Relaxed structures from a DFT study of a neutral O atom on C's site in H-covered 4H-SiC(000-1)

They can include metastable forms, forms that only their symmetry keeps from distorting, and reference structures, such as a clean host or a free molecule. Many lattices were held, and may come from another functional. Learned potentials proposed many of the starting structures, and made any amorphous part.

A slab (59 C, 24 H, 1 O and 60 Si atoms), relaxed in r2SCAN+rVV10 with the first 36 atoms held:
144
Lattice="10.6518 0 0 -5.3259 9.2247 0 0 0 25" pbc="T T F"
H 1.775 0 6
H 7.101 0 6
H -0.888 1.538 6
H 4.438 1.538 6
H 1.775 3.075 6
H 7.101 3.075 6
H -0.888 4.612 6
H 4.438 4.612 6
H -3.551 6.15 6
H 1.775 6.15 6
H -0.888 7.687 6
H 4.438 7.687 6
Si 1.775 0 7.49
Si 7.101 0 7.49
Si -0.888 1.538 7.49
Si 4.438 1.538 7.49
Si 1.775 3.075 7.49
Si 7.101 3.075 7.49
Si -0.888 4.612 7.49
Si 4.438 4.612 7.49
Si -3.551 6.15 7.49
Si 1.775 6.15 7.49
Si -0.888 7.687 7.49
Si 4.438 7.687 7.49
C 3.551 0 8.117
C 8.877 0 8.117
C 0.888 1.538 8.117
C 6.213 1.538 8.117
C -1.775 3.075 8.117
C 3.551 3.075 8.117
C 0.888 4.612 8.117
C 6.213 4.612 8.117
C -1.775 6.15 8.117
C 3.551 6.15 8.117
C -4.438 7.687 8.117
C 0.888 7.687 8.117
Si 3.549 0.001 10
Si 8.878 0.001 10
Si 0.888 1.539 10.001
Si 6.213 1.538 9.999
Si -1.773 3.075 10
Si 3.548 3.075 10
Si 0.888 4.611 10.001
Si 6.212 4.613 9.999
Si -1.774 6.149 10
Si 3.549 6.149 10
Si -4.438 7.689 10
Si 0.887 7.685 10
C 0.002 0.004 10.632
C 2.662 1.538 10.63
C 7.989 1.538 10.623
C 0.002 3.075 10.632
C 5.322 3.075 10.626
C -2.663 4.612 10.622
C 2.662 4.612 10.63
C 0.002 6.146 10.632
C 5.325 6.151 10.624
C -2.663 7.686 10.624
C 2.663 7.689 10.624
C -0.001 9.223 10.623
Si 0.004 0.009 12.526
Si 2.658 1.54 12.523
Si 7.991 1.538 12.509
Si 0.005 3.075 12.527
Si 5.319 3.075 12.516
Si -2.661 4.612 12.508
Si 2.658 4.61 12.522
Si 0.004 6.141 12.526
Si 5.324 6.153 12.51
Si -2.663 7.686 12.511
Si 2.662 7.69 12.511
Si -0.002 9.222 12.508
C 8.876 0.001 13.147
C 6.215 1.536 13.135
C -1.776 3.075 13.144
C 6.215 4.614 13.135
C -1.776 6.149 13.147
C 3.548 6.153 13.142
C -4.439 7.688 13.147
C 0.887 7.687 13.146
C -1.777 9.222 13.142
C 0.892 1.546 13.179
C 3.544 3.075 13.162
C 0.892 4.604 13.178
Si 8.876 0.002 15.027
Si 6.22 1.536 15.006
Si -1.776 3.075 15.023
Si 6.22 4.615 15.006
Si -1.776 6.148 15.027
Si 3.543 6.157 15.017
Si 0.885 7.686 15.026
Si 6.21 7.69 15.026
Si -1.782 9.218 15.017
Si 0.902 1.564 15.083
Si 3.522 3.075 15.055
Si 0.903 4.585 15.083
C 4.447 1.527 15.626
C 7.097 3.075 15.645
C 4.447 4.623 15.626
C 7.098 0.001 15.651
C 9.755 1.539 15.658
C -0.896 4.612 15.658
C 7.098 6.15 15.651
C 1.774 6.155 15.661
C -0.892 7.69 15.658
C 4.434 7.686 15.658
C -3.552 9.22 15.661
C 1.793 3.075 15.805
Si 1.749 0.002 17.542
Si 4.478 1.543 17.475
Si 9.737 1.524 17.538
Si 7.105 3.075 17.531
Si -0.915 4.627 17.538
Si 4.478 4.609 17.475
Si 1.749 6.149 17.541
Si 7.086 6.154 17.536
Si -0.904 7.713 17.546
Si 4.422 7.663 17.546
Si 1.761 9.222 17.536
O 3.795 3.076 17.878
Si 1.747 3.076 17.968
C 3.533 0.077 18.137
C 6.205 1.549 18.129
C 8.864 3.075 18.138
C 6.205 4.601 18.129
C 3.534 6.075 18.137
C -1.804 6.175 18.14
C 0.872 7.699 18.141
C 6.198 7.677 18.141
C 3.522 9.201 18.141
C 0.815 1.467 18.185
C 0.815 4.684 18.185
H 3.554 0.084 19.239
H 6.181 1.543 19.23
H 8.862 3.075 19.24
H 6.182 4.607 19.23
H 3.554 6.068 19.238
H -1.803 6.162 19.242
H 0.881 7.7 19.243
H 6.206 7.675 19.243
H 3.523 9.214 19.243
H 0.751 1.319 19.275
H 0.751 4.832 19.275
H 2.237 3.076 19.419

A slab (59 C, 24 H, 1 O and 60 Si atoms), relaxed in r2SCAN+rVV10 with the first 36 atoms held:
144
Lattice="10.6518 0 0 -5.3259 9.2247 0 0 0 25" pbc="T T F"
H 1.775 0 6
H 7.101 0 6
H -0.888 1.538 6
H 4.438 1.538 6
H 1.775 3.075 6
H 7.101 3.075 6
H -0.888 4.612 6
H 4.438 4.612 6
H -3.551 6.15 6
H 1.775 6.15 6
H -0.888 7.687 6
H 4.438 7.687 6
Si 1.775 0 7.49
Si 7.101 0 7.49
Si -0.888 1.538 7.49
Si 4.438 1.538 7.49
Si 1.775 3.075 7.49
Si 7.101 3.075 7.49
Si -0.888 4.612 7.49
Si 4.438 4.612 7.49
Si -3.551 6.15 7.49
Si 1.775 6.15 7.49
Si -0.888 7.687 7.49
Si 4.438 7.687 7.49
C 3.551 0 8.117
C 8.877 0 8.117
C 0.888 1.538 8.117
C 6.213 1.538 8.117
C -1.775 3.075 8.117
C 3.551 3.075 8.117
C 0.888 4.612 8.117
C 6.213 4.612 8.117
C -1.775 6.15 8.117
C 3.551 6.15 8.117
C -4.438 7.687 8.117
C 0.888 7.687 8.117
Si 3.55 0.002 9.999
Si 8.874 -0.001 10.001
Si 0.887 1.535 9.998
Si 6.212 1.539 9.999
Si -1.775 3.074 10.001
Si 3.545 3.084 10.008
Si 0.894 4.614 10.002
Si 6.216 4.611 9.998
Si 3.546 6.145 10.002
Si -1.773 6.151 10.001
Si -4.438 7.686 10.001
Si 0.887 7.688 9.997
C 5.325 0.002 10.633
C 2.661 1.532 10.627
C 7.983 1.537 10.637
C 0 3.07 10.623
C 5.332 3.073 10.627
C -2.66 4.612 10.628
C 2.658 4.622 10.632
C 5.331 6.148 10.623
C -0.002 6.155 10.621
C -2.659 7.692 10.637
C 2.66 7.691 10.621
C 5.325 9.222 10.628
Si 2.67 1.533 12.513
Si 7.993 1.532 12.529
Si -0.005 3.075 12.51
Si 5.327 3.066 12.513
Si -2.661 4.608 12.516
Si -0.008 6.141 12.505
Si 5.328 6.154 12.51
Si -2.661 7.681 12.529
Si 2.674 7.69 12.505
Si -5.323 9.221 12.516
Si 0.007 9.212 12.518
Si 2.656 4.624 12.563
C 3.568 3.045 13.081
C 0.853 4.611 13.123
C 3.569 6.179 13.122
C 3.57 0.007 13.183
C 8.88 0 13.154
C 0.894 1.533 13.153
C 6.198 1.524 13.183
C 8.872 3.067 13.156
C 6.214 4.604 13.153
C -1.777 6.147 13.154
C -4.429 7.687 13.156
C 0.894 7.677 13.152
Si 3.248 3.599 14.808
Si 0.893 1.525 15.031
Si 6.302 1.495 15.027
Si -1.76 3.06 15.033
Si 0.948 4.612 14.999
Si 6.221 4.601 15.031
Si -1.768 6.117 15.031
Si 3.52 6.097 14.999
Si 0.902 7.662 15.033
Si 6.218 7.666 15.033
Si -1.782 9.128 15.028
Si 3.575 9.202 15.031
C 1.811 0.002 15.677
C 9.772 1.517 15.669
C 1.726 3.033 15.699
C 7.081 3.045 15.677
C -0.882 4.597 15.66
C 4.499 4.633 15.698
C -3.538 6.133 15.669
C 1.767 6.164 15.7
C -0.872 7.657 15.672
C 4.448 7.674 15.66
C 1.793 9.196 15.672
O 4.599 1.258 15.775
Si 4.474 1.475 17.544
Si -0.868 4.584 17.541
Si 4.452 7.655 17.541
Si 9.779 1.509 17.557
Si 1.777 3.038 17.554
Si 7.119 3.06 17.564
Si 4.469 4.592 17.554
Si -3.533 6.123 17.557
Si 1.788 6.127 17.573
Si -0.865 7.643 17.56
Si -3.547 9.201 17.564
Si 1.802 9.182 17.56
C 6.229 1.505 18.123
C 3.584 3.016 18.061
C -1.756 9.195 18.123
C 0.899 1.506 18.179
C -1.759 3.047 18.151
C 0.907 4.58 18.164
C 6.235 4.587 18.179
C -1.758 6.118 18.157
C 3.568 6.117 18.164
C -4.423 7.659 18.151
C 0.901 7.664 18.182
C 3.569 9.193 18.157
H 3.594 0.014 19.226
H 6.179 1.506 19.226
H 3.628 2.939 19.164
H 0.879 1.494 19.281
H -1.756 3.056 19.254
H 0.886 4.583 19.267
H 6.255 4.598 19.281
H -1.755 6.114 19.26
H 3.577 6.136 19.267
H 0.887 7.688 19.285
H 6.22 7.661 19.254
H 3.571 9.189 19.26

A slab (59 C, 24 H, 1 O and 60 Si atoms), relaxed in r2SCAN+rVV10 with the first 36 atoms held:
144
Lattice="10.6518 0 0 -5.3259 9.2247 0 0 0 25" pbc="T T F"
H 1.775 0 6
H 7.101 0 6
H -0.888 1.538 6
H 4.438 1.538 6
H 1.775 3.075 6
H 7.101 3.075 6
H -0.888 4.612 6
H 4.438 4.612 6
H -3.551 6.15 6
H 1.775 6.15 6
H -0.888 7.687 6
H 4.438 7.687 6
Si 1.775 0 7.49
Si 7.101 0 7.49
Si -0.888 1.538 7.49
Si 4.438 1.538 7.49
Si 1.775 3.075 7.49
Si 7.101 3.075 7.49
Si -0.888 4.612 7.49
Si 4.438 4.612 7.49
Si -3.551 6.15 7.49
Si 1.775 6.15 7.49
Si -0.888 7.687 7.49
Si 4.438 7.687 7.49
C 3.551 0 8.117
C 8.877 0 8.117
C 0.888 1.538 8.117
C 6.213 1.538 8.117
C -1.775 3.075 8.117
C 3.551 3.075 8.117
C 0.888 4.612 8.117
C 6.213 4.612 8.117
C -1.775 6.15 8.117
C 3.551 6.15 8.117
C -4.438 7.687 8.117
C 0.888 7.687 8.117
Si 0.885 1.538 10.001
Si 6.216 1.537 9.999
Si -1.773 3.076 10.001
Si 3.55 3.077 9.999
Si 0.886 4.614 10.001
Si 6.215 4.614 10.001
Si -1.775 6.147 10.001
Si 3.55 6.152 10.001
Si 0.889 7.686 10.001
Si 6.211 7.686 10.001
Si -1.777 9.222 9.998
Si 3.553 9.224 10.001
C 0.001 0 10.633
C 2.662 1.537 10.622
C 7.994 1.537 10.622
C 0.001 3.075 10.633
C 5.327 3.076 10.623
C -2.663 4.612 10.633
C 2.66 4.617 10.621
C 5.325 6.149 10.633
C 0 6.15 10.633
C -2.666 7.682 10.62
C 2.663 7.688 10.633
C 0.001 9.224 10.622
Si 0 0 12.528
Si 2.659 1.537 12.507
Si 8 1.538 12.508
Si 0 3.075 12.528
Si 5.328 3.078 12.508
Si -2.662 4.612 12.528
Si 2.658 4.622 12.506
Si 0 6.15 12.528
Si 5.326 6.15 12.528
Si -2.669 7.676 12.505
Si 2.664 7.688 12.528
Si 0.002 9.221 12.507
C 6.232 1.537 13.129
C 3.541 3.091 13.126
C -1.785 9.207 13.123
C 8.874 0.002 13.161
C 0.891 1.538 13.164
C 8.874 3.073 13.162
C 0.891 4.611 13.161
C 6.213 4.61 13.165
C 3.551 6.147 13.161
C -1.775 6.152 13.161
C -4.436 7.688 13.161
C 0.887 7.69 13.164
Si 8.867 0.007 15.05
Si 6.229 1.537 15.001
Si 3.542 3.089 14.996
Si 0.899 4.607 15.049
Si 3.552 6.138 15.049
Si -1.775 6.162 15.049
Si -4.427 7.693 15.049
Si -1.785 9.207 14.99
Si 0.892 1.538 15.055
O 4.433 1.533 15.079
Si 8.866 3.069 15.05
Si 6.213 4.609 15.056
Si 0.887 7.691 15.055
C 1.816 0.022 15.692
C 7.064 0.023 15.694
C -0.885 1.538 15.676
C 1.815 3.054 15.693
C 7.064 3.052 15.695
C -0.886 4.613 15.669
C 4.438 4.567 15.693
C -3.55 6.148 15.675
C 1.776 6.152 15.675
C -0.888 7.733 15.691
C 4.44 7.687 15.669
Si 1.813 0.005 17.609
Si 7.083 0.03 17.612
Si -0.881 1.539 17.572
Si 7.083 3.047 17.613
Si 1.813 3.072 17.611
Si -0.885 4.614 17.564
Si 4.426 4.581 17.61
Si 7.101 6.147 17.572
Si 1.776 6.155 17.571
Si -0.9 7.722 17.608
Si 4.441 7.688 17.564
Si 4.449 1.543 17.919
C -1.772 6.148 18.15
C 0.894 1.539 18.163
C -1.769 3.08 18.151
C 0.887 4.615 18.151
C 6.214 4.611 18.164
C 3.554 6.155 18.15
C -4.439 7.687 18.15
C 0.888 7.691 18.162
C 3.557 9.223 18.151
C 6.28 1.539 18.378
C 3.523 3.128 18.372
C -1.8 9.178 18.366
H 0.891 1.538 19.266
H -1.759 3.083 19.254
H 0.879 4.622 19.254
H 6.214 4.614 19.267
H -1.773 6.139 19.253
H 3.552 6.164 19.253
H 0.887 7.687 19.266
H 6.206 7.681 19.253
H 3.566 9.22 19.254
H 3.378 3.373 19.446
H -1.941 8.935 19.44
H 6.569 1.537 19.451

A slab (59 C, 24 H, 1 O and 60 Si atoms), relaxed in r2SCAN+rVV10 with the first 36 atoms held:
144
Lattice="10.6518 0 0 -5.3259 9.2247 0 0 0 25" pbc="T T F"
H 1.775 0 6
H 7.101 0 6
H -0.888 1.538 6
H 4.438 1.538 6
H 1.775 3.075 6
H 7.101 3.075 6
H -0.888 4.612 6
H 4.438 4.612 6
H -3.551 6.15 6
H 1.775 6.15 6
H -0.888 7.687 6
H 4.438 7.687 6
Si 1.775 0 7.49
Si 7.101 0 7.49
Si -0.888 1.538 7.49
Si 4.438 1.538 7.49
Si 1.775 3.075 7.49
Si 7.101 3.075 7.49
Si -0.888 4.612 7.49
Si 4.438 4.612 7.49
Si -3.551 6.15 7.49
Si 1.775 6.15 7.49
Si -0.888 7.687 7.49
Si 4.438 7.687 7.49
C 3.551 0 8.117
C 8.877 0 8.117
C 0.888 1.538 8.117
C 6.213 1.538 8.117
C -1.775 3.075 8.117
C 3.551 3.075 8.117
C 0.888 4.612 8.117
C 6.213 4.612 8.117
C -1.775 6.15 8.117
C 3.551 6.15 8.117
C -4.438 7.687 8.117
C 0.888 7.687 8.117
Si 3.552 0.004 10.008
Si 0.881 1.542 10.004
Si 6.231 1.535 9.986
Si 3.575 3.075 10.008
Si 8.87 3.075 10
Si 0.881 4.607 10.004
Si 6.231 4.614 9.986
Si 3.552 6.146 10.008
Si -1.774 6.153 9.999
Si 0.885 7.688 10.001
Si 6.21 7.686 10.001
Si 3.552 9.222 9.999
C 5.324 0.005 10.63
C 7.995 1.53 10.627
C -0.008 3.075 10.634
C 5.368 3.075 10.57
C -2.656 4.62 10.627
C 5.324 6.144 10.63
C -0.001 6.151 10.629
C -2.666 7.692 10.629
C 2.66 7.682 10.629
C -5.326 9.224 10.629
C 2.665 1.558 10.659
C 2.665 4.592 10.66
Si 5.467 3.071 12.437
Si 5.316 0.014 12.521
Si 2.587 1.509 12.529
Si 7.984 1.529 12.514
Si -0.036 3.075 12.528
Si 2.582 4.645 12.529
Si 7.983 4.621 12.513
Si 5.316 6.135 12.521
Si -0.029 6.166 12.52
Si -2.686 7.698 12.517
Si 2.64 7.677 12.517
Si 5.299 9.209 12.519
C 6.24 1.512 13.146
C 6.236 4.635 13.145
C 3.527 0.033 13.159
C 0.834 1.525 13.163
C 8.854 3.075 13.156
C 0.831 4.626 13.163
C 3.527 6.117 13.16
C -1.789 6.171 13.152
C 0.866 7.69 13.152
C 6.192 7.684 13.152
C 3.538 9.203 13.153
O 3.009 3.08 13.375
Si 0.824 1.535 15.05
Si 6.172 1.539 15.011
Si 8.832 3.075 15.035
Si 0.823 4.616 15.05
Si 6.171 4.611 15.01
Si -1.822 6.154 15.032
Si 3.504 6.153 15.037
Si 0.843 7.692 15.032
Si 6.169 7.683 15.032
Si -1.822 9.223 15.036
Si 3.504 9.221 15.032
Si 3.44 3.076 15.111
C 4.376 1.556 15.629
C 4.376 4.596 15.63
C 1.725 0.001 15.668
C 7.052 0.002 15.663
C 9.707 1.533 15.677
C 1.689 3.075 15.72
C 7.051 3.075 15.653
C -0.945 4.618 15.677
C 1.725 6.149 15.669
C 7.051 6.148 15.662
C -0.934 7.692 15.665
C 4.392 7.683 15.666
Si 7.047 0 17.549
Si 4.38 1.544 17.536
Si 7.046 3.075 17.539
Si 4.381 4.606 17.537
Si 7.046 6.15 17.548
Si 1.719 0 17.558
Si 9.705 1.534 17.566
Si 1.7 3.075 17.604
Si -0.947 4.617 17.566
Si 1.719 6.151 17.559
Si -0.941 7.689 17.553
Si 4.385 7.687 17.554
C 3.498 0.007 18.138
C 6.154 1.54 18.131
C 6.154 4.611 18.131
C 3.498 6.144 18.139
C 0.825 1.528 18.181
C 3.494 3.075 18.152
C 8.816 3.075 18.153
C 0.825 4.623 18.181
C -1.834 6.156 18.155
C 0.833 7.69 18.151
C 6.159 7.685 18.151
C 3.492 9.22 18.156
H 3.511 0.024 19.241
H 6.14 1.544 19.234
H 6.142 4.607 19.234
H 3.511 6.127 19.242
H 0.813 1.498 19.283
H 3.531 3.075 19.255
H 8.803 3.075 19.256
H 0.813 4.653 19.283
H -1.838 6.164 19.258
H 0.834 7.693 19.254
H 6.161 7.682 19.253
H 3.489 9.212 19.259

A slab (59 C, 24 H, 1 O and 60 Si atoms), relaxed in r2SCAN+rVV10 with the first 36 atoms held:
144
Lattice="10.6518 0 0 -5.3259 9.2247 0 0 0 25" pbc="T T F"
H 1.775 0 6
H 7.101 0 6
H -0.888 1.538 6
H 4.438 1.538 6
H 1.775 3.075 6
H 7.101 3.075 6
H -0.888 4.612 6
H 4.438 4.612 6
H -3.551 6.15 6
H 1.775 6.15 6
H -0.888 7.687 6
H 4.438 7.687 6
Si 1.775 0 7.49
Si 7.101 0 7.49
Si -0.888 1.538 7.49
Si 4.438 1.538 7.49
Si 1.775 3.075 7.49
Si 7.101 3.075 7.49
Si -0.888 4.612 7.49
Si 4.438 4.612 7.49
Si -3.551 6.15 7.49
Si 1.775 6.15 7.49
Si -0.888 7.687 7.49
Si 4.438 7.687 7.49
C 3.551 0 8.117
C 8.877 0 8.117
C 0.888 1.538 8.117
C 6.213 1.538 8.117
C -1.775 3.075 8.117
C 3.551 3.075 8.117
C 0.888 4.612 8.117
C 6.213 4.612 8.117
C -1.775 6.15 8.117
C 3.551 6.15 8.117
C -4.438 7.687 8.117
C 0.888 7.687 8.117
Si 8.877 0 10.01
Si 0.881 1.534 9.995
Si 6.22 1.533 9.996
Si 3.55 3.075 9.993
Si 8.875 3.075 10.008
Si 0.88 4.616 9.995
Si 6.22 4.616 9.996
Si -1.775 6.15 10.01
Si 3.551 6.158 9.995
Si -4.437 7.689 10.008
Si 0.889 7.686 10.008
Si -1.775 9.217 9.995
C 0 0.002 10.64
C 5.326 0.001 10.636
C 2.655 1.524 10.604
C 7.987 1.537 10.64
C 0.001 3.075 10.637
C 5.34 3.075 10.606
C 2.655 4.626 10.603
C 7.987 4.613 10.64
C 0 6.148 10.64
C 5.326 6.149 10.637
C -2.661 7.688 10.64
C 2.665 7.686 10.64
Si 0.01 0.008 12.537
Si 2.64 1.499 12.472
Si 7.978 1.541 12.537
Si -0.004 3.075 12.535
Si 5.369 3.075 12.477
Si 7.978 4.608 12.537
Si 2.64 4.652 12.472
Si 0.009 6.142 12.537
Si 5.329 6.154 12.535
Si -2.66 7.699 12.537
Si 2.666 7.675 12.537
Si 0.003 9.22 12.535
O 3.546 3.076 12.637
C 3.559 0.035 13.176
C 8.877 0 13.172
C 6.181 1.548 13.176
C 0.914 1.561 13.175
C 8.873 3.075 13.174
C 0.914 4.589 13.175
C 6.181 4.602 13.176
C -1.774 6.15 13.172
C 3.559 6.115 13.176
C -4.435 7.691 13.174
C 0.89 7.684 13.174
Si 3.562 0.018 15.08
Si 8.878 -0.001 15.063
Si 6.195 1.538 15.08
Si 0.901 1.554 15.079
Si -1.773 3.075 15.065
Si 0.902 4.595 15.079
Si 6.196 4.611 15.08
Si -1.773 6.149 15.063
Si 3.561 6.131 15.08
Si -4.437 7.686 15.066
Si 0.889 7.688 15.065
Si 3.557 3.074 15.238
C 1.78 0.003 15.693
C 7.104 0.003 15.689
C -0.883 1.535 15.688
C 7.099 3.074 15.693
C -0.883 4.614 15.688
C -3.548 6.146 15.689
C 1.78 6.145 15.693
C -0.889 7.688 15.688
C 4.437 7.685 15.689
C 4.453 1.516 15.78
C 1.756 3.074 15.776
C 4.453 4.633 15.779
Si 7.104 0.003 17.585
Si -0.883 1.535 17.585
Si 7.105 3.075 17.591
Si -0.883 4.614 17.585
Si -3.548 6.146 17.585
Si 1.777 6.151 17.591
Si -0.888 7.688 17.585
Si 4.437 7.686 17.585
Si -3.55 9.223 17.591
Si 4.445 1.528 17.661
Si 1.768 3.075 17.657
Si 4.445 4.621 17.661
C 8.879 0 18.178
C 0.882 1.522 18.212
C 6.233 1.538 18.214
C -1.768 3.074 18.174
C 0.882 4.627 18.212
C 6.233 4.611 18.214
C -1.773 6.149 18.179
C 3.544 6.164 18.214
C 0.888 7.691 18.174
C 6.213 7.683 18.175
C -1.783 9.21 18.214
C 3.553 3.075 18.26
H 8.879 0 19.281
H 0.859 1.472 19.314
H 6.29 1.543 19.315
H -1.766 3.074 19.277
H 6.29 4.606 19.315
H 0.859 4.677 19.314
H -1.773 6.149 19.281
H 3.51 6.211 19.315
H 0.886 7.692 19.277
H 6.212 7.681 19.278
H -1.816 9.162 19.315
H 3.551 3.075 19.365

A slab (59 C, 23 H, 1 O and 60 Si atoms, net moment 1 μB), relaxed in r2SCAN+rVV10 with the first 36 atoms held:
143
Lattice="10.6518 0 0 -5.3259 9.2247 0 0 0 25" pbc="T T F"
H 1.775 0 6
H 7.101 0 6
H -0.888 1.538 6
H 4.438 1.538 6
H 1.775 3.075 6
H 7.101 3.075 6
H -0.888 4.612 6
H 4.438 4.612 6
H -3.551 6.15 6
H 1.775 6.15 6
H -0.888 7.687 6
H 4.438 7.687 6
Si 1.775 0 7.49
Si 7.101 0 7.49
Si -0.888 1.538 7.49
Si 4.438 1.538 7.49
Si 1.775 3.075 7.49
Si 7.101 3.075 7.49
Si -0.888 4.612 7.49
Si 4.438 4.612 7.49
Si -3.551 6.15 7.49
Si 1.775 6.15 7.49
Si -0.888 7.687 7.49
Si 4.438 7.687 7.49
C 3.551 0 8.117
C 8.877 0 8.117
C 0.888 1.538 8.117
C 6.213 1.538 8.117
C -1.775 3.075 8.117
C 3.551 3.075 8.117
C 0.888 4.612 8.117
C 6.213 4.612 8.117
C -1.775 6.15 8.117
C 3.551 6.15 8.117
C -4.438 7.687 8.117
C 0.888 7.687 8.117
Si 3.551 0 10
Si 8.877 0.001 10.001
Si 0.887 1.537 10
Si 6.215 1.538 10
Si -1.775 3.076 10
Si 3.551 3.076 9.999
Si 0.887 4.614 10
Si 6.215 4.613 10
Si -1.775 6.15 10.001
Si 3.55 6.151 10
Si -4.438 7.688 10.001
Si 0.888 7.688 10
C 0 0 10.629
C 5.326 0.001 10.629
C 2.663 1.538 10.626
C 7.99 1.538 10.63
C 0.001 3.076 10.63
C 5.327 3.076 10.627
C -2.662 4.613 10.629
C 2.663 4.614 10.626
C 0 6.152 10.63
C 5.326 6.15 10.63
C -2.663 7.687 10.63
C 2.663 7.689 10.629
Si 5.326 0 12.519
Si 2.661 1.534 12.512
Si 7.99 1.537 12.52
Si 0 3.075 12.52
Si 5.329 3.074 12.514
Si -2.662 4.612 12.518
Si 2.661 4.614 12.513
Si 5.326 6.15 12.519
Si -0.001 6.151 12.52
Si -2.665 7.685 12.519
Si 2.662 7.688 12.518
Si 5.325 9.222 12.519
C 3.55 3.074 13.143
C 8.876 -0.001 13.157
C 0.888 1.535 13.152
C 6.214 1.538 13.153
C -1.775 3.074 13.157
C 0.888 4.613 13.153
C 6.214 4.61 13.152
C -1.776 6.149 13.158
C 3.549 6.149 13.152
C 0.886 7.688 13.157
C 6.212 7.685 13.158
C -1.777 9.224 13.152
Si 8.876 -0.001 15.038
Si 0.882 1.531 15.028
Si 6.219 1.535 15.028
Si -1.771 3.073 15.037
Si 3.55 3.075 15.012
Si 0.883 4.616 15.028
Si 6.219 4.611 15.028
Si -1.776 6.149 15.039
Si 3.546 6.154 15.028
Si 0.883 7.691 15.037
Si 6.21 7.682 15.036
Si -1.778 9.217 15.028
C 7.099 0.002 15.677
C -0.885 1.535 15.678
C 4.436 1.538 15.661
C 1.776 3.073 15.661
C 7.102 3.074 15.673
C -0.885 4.612 15.677
C 4.436 4.609 15.661
C 7.099 6.144 15.677
C 1.773 6.15 15.673
C -0.891 7.689 15.678
C 4.434 7.683 15.677
C -3.552 9.222 15.673
Si 4.448 1.519 17.515
Si 1.754 3.075 17.515
Si 4.447 4.628 17.516
Si 7.092 0.007 17.562
Si -0.876 1.542 17.563
Si 7.108 3.075 17.556
Si -0.878 4.608 17.561
Si 7.091 6.141 17.562
Si 1.771 6.156 17.556
Si -0.89 7.699 17.564
Si 4.436 7.675 17.561
Si -3.554 9.218 17.556
O 3.55 3.075 17.987
C 3.541 0.035 18.168
C 8.876 -0.001 18.169
C 0.922 1.547 18.168
C 6.188 1.561 18.166
C -1.772 3.075 18.169
C 0.92 4.602 18.166
C 6.186 4.587 18.167
C -1.777 6.149 18.17
C 3.542 6.114 18.167
C 0.885 7.69 18.169
C 6.211 7.683 18.167
H 3.542 0.037 19.27
H 0.923 1.549 19.269
H 6.186 1.56 19.267
H 8.87 3.075 19.272
H 0.92 4.6 19.267
H 6.185 4.589 19.269
H -1.778 6.147 19.273
H 3.544 6.114 19.269
H -4.436 7.691 19.269
H 0.891 7.682 19.272
H 3.55 9.222 19.273
